Relaxed structures: amorphous Si66B24P10 oxide

A learned potential made each cell by melting and quenching, and DFT then relaxed it at 0 K.

A cell of the glass, with its volume free (B8O66P4Si22), relaxed in r2SCAN+rVV10:
100
Lattice="11.2315 0 0 0 11.2315 0 0 0 11.2315" pbc="T T T"
O 10.361 5.021 0.057
P 8.803 1.379 0.429
O 2.486 6.968 0.6
Si 2.095 0.763 0.691
O 10.174 1.778 0.68
O 2.177 2.38 0.796
O 5.36 6.025 0.818
Si 4.779 10.386 0.871
O 9.041 8.03 0.954
O 3.566 0.197 1.099
O 4.28 8.868 1.101
Si 10.687 4.805 1.64
O 1.049 11.191 1.599
O 7.842 1.322 1.662
Si 3.18 7.875 1.762
O 5.997 10.662 1.88
O 0.971 4.391 1.985
Si 2.254 3.386 2.058
O 3.588 4.304 2.064
P 9.054 7.167 2.124
O 7.805 6.22 2.205
O 10.362 6.298 2.292
O 2.023 8.792 2.424
O 9.636 3.887 2.459
Si 7.167 0.189 2.649
Si 1.194 10.118 2.804
O 3.8 6.884 2.885
Si 4.32 5.355 3.083
B 7.239 5.369 3.148
O 10.895 9.746 3.127
O 5.918 5.175 3.23
O 8.313 10.413 3.153
O 2.291 2.414 3.349
O 9.006 7.915 3.507
Si 9.461 9.469 3.742
B 9.269 4.142 3.768
O 6.531 0.945 3.935
O 8.063 4.714 4.033
O 1.985 10.959 3.955
Si 1.739 1.276 4.352
O 0.138 1.46 4.415
O 3.806 4.823 4.531
O 8.854 1.528 4.813
O 10.08 3.782 4.819
Si 10.236 2.229 5.239
Si 7.342 1.297 5.294
O 9.533 9.625 5.376
O 0.638 8.596 5.574
B 3.149 4.965 5.699
O 2.451 1.526 5.767
O 6.776 2.614 6.023
O 5.128 7.086 6.244
B 3.137 2.566 6.308
O 2.654 3.848 6.325
O 2.924 6.192 6.262
P 10.775 9.251 6.27
O 7.34 0.102 6.358
B 3.777 7.223 6.48
O 6.663 8.874 6.634
O 10.521 2.027 6.819
B 6.286 7.588 6.776
O 4.344 2.265 6.865
O 11.167 10.633 6.905
O 3.293 8.36 7.075
Si 5.753 2.902 7.232
O 5.644 4.511 7.425
O 10.116 8.397 7.423
Si 6.835 10.263 7.429
O 7.127 6.736 7.481
Si 11.047 0.809 7.738
O 5.393 10.711 7.98
O 1.299 1.194 8.234
Si 6.616 5.465 8.307
O 6.338 2.291 8.648
Si 2.667 8.389 8.559
O 7.877 10.165 8.658
O 1.074 8.5 8.758
O 9.96 0.559 8.899
Si 10.743 8.167 8.938
O 7.729 4.477 8.995
O 3.508 0.936 9.122
Si 4.42 10.825 9.242
B 2.137 0.87 9.257
O 3.116 7.014 9.265
O 3.328 9.636 9.311
O 5.746 6.026 9.581
O 10.463 6.699 9.555
Si 9.123 10.584 9.587
Si 7.059 3.204 9.784
O 10.061 9.308 9.847
O 1.158 5.446 10.182
B 11.056 5.733 10.338
O 1.593 0.448 10.422
O 3.709 4.899 10.513
Si 2.585 6.106 10.477
O 5.308 10.682 10.591
O 8.074 2.369 10.675
O 5.922 3.847 10.795
P 5.206 5.246 10.831
O 8.585 11.2 11.003

A cell of the glass, with its volume free (B9O67P3Si23), relaxed in r2SCAN+rVV10:
102
Lattice="11.4107 0 0 0 11.4107 0 0 0 11.4107" pbc="T T T"
O 1.34 4.415 0.09
Si 5.351 4.951 0.227
O 6.069 6.391 0.174
O 0.749 9.412 0.263
B 5.554 7.518 0.753
O 4.933 2.161 1.05
Si 5.184 0.568 1.3
Si 11.321 1.512 1.348
O 1.498 1.964 1.341
O 10.9 11.387 1.432
O 5.425 4.351 1.741
Si 0.417 10.054 1.686
O 6.712 0.459 1.9
B 5.407 3.022 2.012
O 5.699 7.703 2.086
O 4.087 0.175 2.407
O 3.698 8.947 2.39
O 1.698 10.643 2.438
O 10.62 2.314 2.605
B 5.031 8.724 2.72
O 11.094 9.001 2.655
Si 3.19 10.378 2.992
O 5.923 2.533 3.204
Si 6.878 1.219 3.321
O 8.356 1.986 3.455
O 5.584 9.592 3.567
P 9.807 2.034 3.86
O 7.931 9.2 3.961
Si 11.163 8.566 4.217
B 8.449 8.014 4.302
O 10.207 0.688 4.448
O 6.744 0.235 4.54
O 7.634 6.906 4.466
O 0.985 7.571 4.512
O 9.794 7.795 4.545
O 3.08 10.355 4.592
O 10.126 3.207 4.792
O 2.609 5.492 4.797
Si 6.683 9.996 4.841
O 11.397 9.893 5.14
O 4.707 3.877 5.18
Si 2.23 6.988 5.348
O 3.526 7.938 5.282
O 7.015 4.48 5.35
O 2.155 2.989 5.5
B 5.968 3.613 5.637
Si 3.229 4.259 5.643
Si 7.238 6.038 5.738
Si 3.839 9.487 5.742
Si 11.017 11.335 5.691
O 0.903 0.892 5.898
O 5.418 9.704 5.938
B 9.646 3.521 6.1
O 7.803 10.039 6.128
O 3.491 0.935 6.176
P 2.229 1.636 6.286
O 6.233 2.517 6.403
O 5.886 6.577 6.444
O 8.842 2.621 6.67
O 10.147 4.636 6.655
O 8.395 6.203 6.89
O 1.851 6.813 6.936
O 10.039 11.294 6.948
O 3.029 9.716 7.145
O 3.297 4.655 7.209
B 9.585 5.713 7.318
Si 8.499 10.786 7.32
Si 7.45 2.222 7.442
O 7.66 0.676 7.819
O 1.919 2.056 7.796
Si 2.82 6.012 7.961
Si 5.716 6.638 8.057
O 10.277 6.26 8.35
O 4.139 6.879 8.37
O 8.678 9.699 8.5
O 6.156 5.186 8.609
O 6.627 7.825 8.628
Si 3.134 9.967 8.72
O 7.274 3.106 8.772
O 4.276 1.981 8.921
P 2.883 1.585 9
O 2.555 0.064 9.119
O 4.665 9.866 9.197
B 6.498 4.081 9.331
O 2.031 5.573 9.282
B 10.144 7.204 9.343
Si 7.822 8.635 9.357
O 2.178 8.949 9.529
O 11.283 7.746 9.834
O 8.926 7.565 9.869
O 2.097 2.252 10.161
O 7.049 9.525 10.48
O 6.147 3.964 10.64
Si 1.169 8.287 10.602
Si 5.443 9.731 10.602
Si 2.293 5.577 10.875
O 3.802 5.176 11.228
O 11.038 2.312 11.348
Si 1.213 2.829 11.365
O 1.867 7.045 11.4
O 4.897 8.426 11.372
O 5.088 11.091 11.394

A cell of the glass, with its volume free (B8O68P4Si23), relaxed in r2SCAN+rVV10:
103
Lattice="11.2494 0 0 0 11.2494 0 0 0 11.2494" pbc="T T T"
O 2.463 1.569 0.107
O 6.583 5.714 0.059
O 0.602 6.804 0.132
O 10.344 11.134 0.162
Si 5.969 4.234 0.293
B 10.052 9.881 0.589
Si 10.486 1.359 0.813
O 4.626 0.3 0.867
O 7.107 3.27 0.913
O 4.739 4.242 1.319
O 2.594 5.639 1.312
O 6.173 7.858 1.413
O 9.102 1.662 1.579
Si 1.152 6.282 1.562
Si 2.072 1.691 1.702
O 0.463 1.481 1.855
O 10.368 9.492 1.89
Si 8.091 2.798 2.105
Si 3.371 4.475 2.119
O 2.422 3.188 2.229
O 0.171 5.134 2.169
B 4.315 0.471 2.294
O 2.848 0.539 2.497
O 8.997 4.12 2.478
O 1.252 7.475 2.63
O 4.877 1.741 2.813
Si 6.535 7.392 2.889
O 8.187 7.562 3.039
O 4.902 10.598 2.965
Si 10.285 4.717 3.194
B 1.965 8.478 3.237
O 6.215 5.868 3.286
O 7.357 2.208 3.411
O 3.301 8.455 3.426
Si 10.862 9.673 3.396
O 3.695 5.114 3.588
O 1.19 9.514 3.687
O 5.864 8.379 3.934
Si 4.572 9.38 3.881
Si 5.831 2.181 3.999
O 9.957 6.113 4.007
O 10.446 11.046 4.098
P 9.118 7.345 4.229
Si 5.139 5.179 4.321
O 10.051 8.536 4.337
O 10.826 3.743 4.399
O 5.574 3.674 4.592
O 5.611 1.26 5.335
O 9.719 1.782 5.392
O 4.513 9.822 5.433
P 9.818 3.322 5.541
O 8.547 4.047 5.487
O 8.268 7.178 5.487
Si 10.527 0.385 5.591
O 5.096 6.075 5.669
O 0.837 0.567 6.058
O 7.264 10.012 6.324
O 3.152 1.227 6.517
Si 5.652 9.797 6.581
O 9.787 10.672 6.637
Si 4.799 1.228 6.729
B 8.343 6.497 6.749
O 10.606 3.54 6.871
Si 5.622 6.706 7.058
P 1.853 0.76 7.248
O 5.603 8.312 7.193
O 7.165 6.219 7.34
O 9.582 6.31 7.251
Si 8.439 10.255 7.426
O 5.193 11.078 7.481
O 5.222 2.519 7.622
O 2.218 10.523 7.71
O 9.263 2 8.058
B 10.005 3.127 8.065
O 4.63 6.262 8.245
O 1.354 1.613 8.32
O 8.739 8.965 8.348
O 7.944 0.131 8.472
B 10.095 6.43 8.528
B 8.143 1.459 8.636
O 0.18 6.277 8.706
O 3.168 8.511 8.707
O 10.21 3.91 9.138
P 2.24 9.718 9.109
Si 5.618 2.445 9.203
O 7.225 2.203 9.289
Si 3.734 7.081 9.313
O 9.31 6.806 9.584
O 0.912 9.329 9.565
O 4.628 1.313 9.746
O 2.534 6.11 9.696
Si 8.66 8.268 9.817
O 5.422 3.772 10.09
Si 0.991 5.923 10.058
O 3.086 10.552 10.094
B 10.99 3.537 10.218
O 7.105 8.082 10.206
O 0.746 4.381 10.557
O 4.614 7.419 10.62
Si 3.706 0.635 10.871
O 10.678 2.401 10.861
O 9.39 9.008 11.041
Si 6.119 7.254 11.166

A cell of the glass, with its volume free (B9O67P3Si23), relaxed in r2SCAN+rVV10:
102
Lattice="11.3589 0 0 0 11.3589 0 0 0 11.3589" pbc="T T T"
O 10.46 3.083 0.173
O 1.138 7.074 0.338
O 3.501 2.158 0.486
Si 5.347 5.475 0.465
O 5.192 7.092 0.458
O 0.222 0.22 0.643
O 3.881 4.799 0.635
O 8.116 2.03 0.729
Si 6.874 1.019 0.801
O 3.6 9.194 0.876
O 9.972 7.23 1.011
Si 9.337 2.886 1.31
O 0.213 9.34 1.346
Si 0.101 7.735 1.367
O 8.376 8.892 1.441
B 4.278 1.599 1.463
O 5.619 1.814 1.462
B 8.798 7.61 1.595
Si 4.61 8.127 1.562
B 0.563 10.631 1.569
O 6.232 5.017 1.734
O 8.796 4.348 1.751
O 7.203 11.159 1.782
O 5.803 8.955 2.242
Si 7.257 9.66 2.318
O 3.703 0.812 2.445
O 8.048 6.769 2.362
Si 7.65 5.21 2.477
O 3.753 7.264 2.625
O 9.897 2.22 2.7
O 1.697 2.412 2.704
O 1.299 11.006 2.652
O 0.438 7.188 2.829
Si 2.217 0.907 3.081
O 2.611 4.889 3.179
Si 1.601 3.741 3.638
O 0.033 4.167 3.692
Si 3.199 6.282 3.765
O 7.761 9.7 3.864
O 7.444 4.832 4.035
Si 10.359 2.939 4.08
B 0.708 7.225 4.139
O 1.981 6.985 4.584
O 2.162 0.843 4.724
O 4.336 6.005 4.864
O 5.546 10.734 4.909
O 11.247 1.871 4.976
O 9.162 3.486 4.99
O 5.454 8.412 5.035
B 8.009 4.217 5.118
O 11.115 7.46 5.085
B 4.767 9.611 5.054
O 1.953 3.249 5.184
Si 7.145 10.417 5.16
O 3.421 9.607 5.33
O 8.087 0.361 5.636
P 1.346 1.847 5.632
Si 5.012 7.087 5.878
O 7.424 4.273 6.355
O 6.334 6.382 6.42
Si 0.18 7.506 6.648
O 7.347 9.739 6.671
Si 2.963 8.947 6.772
B 6.469 5.106 6.882
O 1.4 8.542 6.889
O 1.377 1.551 7.046
O 3.916 7.627 6.966
Si 8.153 11.098 7.167
O 0.433 6.014 7.272
O 10.185 8.039 7.404
O 5.574 4.675 7.823
O 3.307 10.109 7.831
O 9.592 10.709 7.857
O 7.442 0.657 8.242
O 4.906 0.388 8.487
O 8.105 7.019 8.551
P 9.434 7.57 8.701
B 4.259 10.573 8.69
Si 0.302 5.641 8.852
Si 6.221 1.022 9.214
O 11.312 4.113 9.2
O 6.184 2.615 9.293
Si 5.386 4.001 9.262
O 10.458 6.627 9.425
P 9.842 10.425 9.386
O 0.04 10.467 9.504
O 3.825 3.684 9.642
O 1.643 6.146 9.588
O 9.474 8.892 9.592
O 4.506 9.851 9.842
O 0.692 1.664 9.919
O 2.386 8.298 10.077
O 9.158 11.27 10.347
O 5.98 4.974 10.426
Si 0.819 0.177 10.498
Si 0.305 3.139 10.466
B 1.726 7.183 10.475
O 2.3 10.906 10.641
O 6.401 0.471 10.717
Si 3.187 9.548 10.718
Si 3.2 3.595 11.146
O 1.606 3.775 11.18

A cell of the glass, with its volume free (B7O64P3Si23), relaxed in r2SCAN+rVV10:
97
Lattice="11.233 0 0 0 11.233 0 0 0 11.233" pbc="T T T"
B 2.15 0.428 0.019
Si 8.352 9.884 0.042
Si 11.004 3.065 0.333
O 3.893 8.866 0.265
O 3.155 1.272 0.388
O 1.729 5.744 0.469
B 4.503 1.245 0.567
Si 2.332 9.03 0.758
O 9.773 9.78 0.84
O 1.89 10.571 0.797
O 7.262 9.124 0.982
O 0.391 1.809 1.146
O 7.4 2.441 1.064
O 10.936 4.328 1.351
O 5.07 1.427 1.796
Si 0.779 5.48 1.761
O 2.09 8.44 2.234
Si 6.404 2.214 2.301
O 0.025 6.827 2.256
B 0.15 1.369 2.416
Si 9.872 10.203 2.425
Si 7.402 8.813 2.567
O 10.363 0.492 2.673
O 5.952 3.638 2.885
O 1.702 5.045 3.003
O 8.204 7.486 3.136
Si 0.743 8.054 3.063
O 5.869 8.647 3.05
O 8.376 10.036 3.065
O 10.914 9.246 3.156
O 7.233 1.416 3.437
O 0.911 1.883 3.415
O 4.996 6.016 3.371
Si 5.094 4.489 3.945
Si 5.271 7.488 4.028
O 3.639 3.806 4.114
Si 2.298 4.644 4.447
O 8.077 5.151 4.456
O 1.181 7.619 4.547
Si 7.979 6.782 4.581
O 3.899 8.055 4.612
O 1.844 10.141 4.891
Si 7.464 1.266 5.023
Si 0.737 2.263 4.974
O 6.483 7.233 5.094
O 1.178 3.763 5.215
Si 2.581 7.463 5.338
O 10.439 1.966 5.411
O 5.786 4.446 5.421
O 2.727 5.856 5.415
O 8.729 0.344 5.461
O 6.187 0.443 5.562
B 10.015 0.686 5.64
O 7.683 2.722 5.712
Si 7.382 4.307 5.688
O 8.932 7.177 5.843
O 1.641 1.223 5.863
P 1.253 10.942 5.955
O 10.913 10.924 6.036
O 4.279 1.805 6.648
O 4.257 10.318 6.687
Si 5.16 0.409 6.776
O 2.629 8.105 6.827
O 7.907 5.045 7.044
Si 8.634 6.491 7.298
O 1.733 10.506 7.391
O 2.961 3.842 7.526
Si 3.077 9.517 7.455
P 3.728 2.657 7.847
O 10.013 6.435 8.121
O 7.583 7.454 8.124
O 5.924 0.501 8.207
O 11.031 4.318 8.25
O 0.695 2.113 8.389
B 11.049 5.66 8.548
O 2.987 1.536 8.696
O 4.995 2.898 8.752
B 0.391 3.322 8.953
O 3.55 9.311 8.972
B 1.663 1.401 9.063
O 0.852 6.229 9.224
Si 5.907 1.658 9.34
O 7.372 2.247 9.642
P 7.32 7.725 9.645
O 5.795 8.143 9.681
O 3.394 6.834 9.895
O 8.127 9.089 9.857
Si 4.206 8.246 10.017
O 1.39 0.607 10.122
O 0.682 3.475 10.299
Si 1.833 6.7 10.397
O 7.686 6.642 10.543
O 5.305 1.055 10.701
O 1.433 8.204 10.905
O 8.165 0.233 11.041
Si 8.159 1.859 11.009
O 9.592 2.576 10.963

A cell of the glass, with its volume free (B8O66P4Si22), relaxed in r2SCAN+rVV10:
100
Lattice="11.5412 0 0 0 11.5412 0 0 0 11.5412" pbc="T T T"
O 9.782 3.702 0.043
Si 0.432 0.289 0.072
O 5.384 9.57 0.064
O 1.548 1.465 0.246
O 1.062 10.365 0.284
O 0.482 7.771 0.49
O 9.486 10.234 0.665
B 8.987 8.901 0.854
O 0.556 3.779 0.999
O 10.781 0.583 1.129
O 10.592 5.707 1.187
P 10.586 4.16 1.321
O 7.52 9.022 1.35
Si 1.66 2.631 1.375
O 3.096 3.435 1.443
P 6.059 9.199 1.392
B 9.73 11.288 1.477
Si 11.022 7.22 1.633
O 5.377 7.884 1.818
O 9.746 8.167 1.822
O 3.6 6.014 2.183
O 5.528 4.236 2.445
O 5.617 10.263 2.425
Si 3.886 4.414 2.456
O 9.011 0.078 2.602
O 10.118 3.568 2.559
O 7.747 5.468 2.705
O 1.453 1.878 2.791
O 0.411 7.141 2.954
Si 4.501 7.115 2.955
P 6.513 5.095 3.359
O 5.607 6.312 3.843
B 6.054 10.234 3.781
O 3.776 8.181 3.896
O 3.515 4.175 4.005
O 7.372 10.107 4.027
Si 8.27 11.468 4.007
O 7.131 1.062 4.315
Si 0.954 2.264 4.276
O 0.988 3.886 4.363
Si 0.596 6.958 4.531
O 11.065 1.624 4.605
O 6.603 4.313 4.711
O 5.113 10.263 4.736
O 2.015 6.222 4.907
Si 2.296 4.634 4.968
O 10.966 6.004 5.048
Si 3.924 9.25 5.126
O 0.535 8.378 5.265
O 2.549 10.047 5.284
O 9.231 11.439 5.289
O 2.014 1.766 5.438
B 6.913 1.677 5.519
Si 10.617 0.56 5.745
O 0.171 10.943 5.758
O 7.879 2.534 6.016
Si 7.545 4.119 6.035
O 8.817 5.062 6.007
Si 1.117 9.698 5.965
O 5.72 1.507 6.171
Si 10.375 5.281 6.329
O 2.664 4.092 6.451
O 4.323 8.537 6.513
O 11.037 3.863 6.715
Si 2.466 2.505 6.828
O 10.529 1.326 7.169
B 5.167 1.897 7.369
O 6.756 4.467 7.401
O 3.806 1.903 7.469
O 1.286 9.481 7.547
O 10.595 6.277 7.583
Si 11.232 2.651 7.773
O 1.283 2.378 7.927
Si 4.075 7.982 7.997
O 2.511 7.55 8.203
O 5.118 6.773 8.252
O 5.912 2.27 8.466
B 1.599 8.558 8.486
O 9.996 10.372 8.6
B 9.844 6.457 8.7
Si 6.604 3.683 8.828
O 9.162 7.639 8.777
O 10.582 3.028 9.193
O 4.267 9.088 9.209
B 10.668 11.082 9.323
O 7.197 9.128 9.507
O 8.027 3.478 9.575
O 5.667 4.658 9.741
O 9.749 5.502 9.669
Si 5.728 6.275 9.679
O 1.049 8.718 9.715
P 8.095 8.039 9.862
Si 9.521 3.941 9.999
O 7.284 6.659 9.972
O 11.408 0.332 10.068
Si 4.347 8.592 10.749
O 4.841 7.044 10.801
O 8.939 8.142 11.144
Si 1.362 8.869 11.287
O 2.951 8.657 11.537
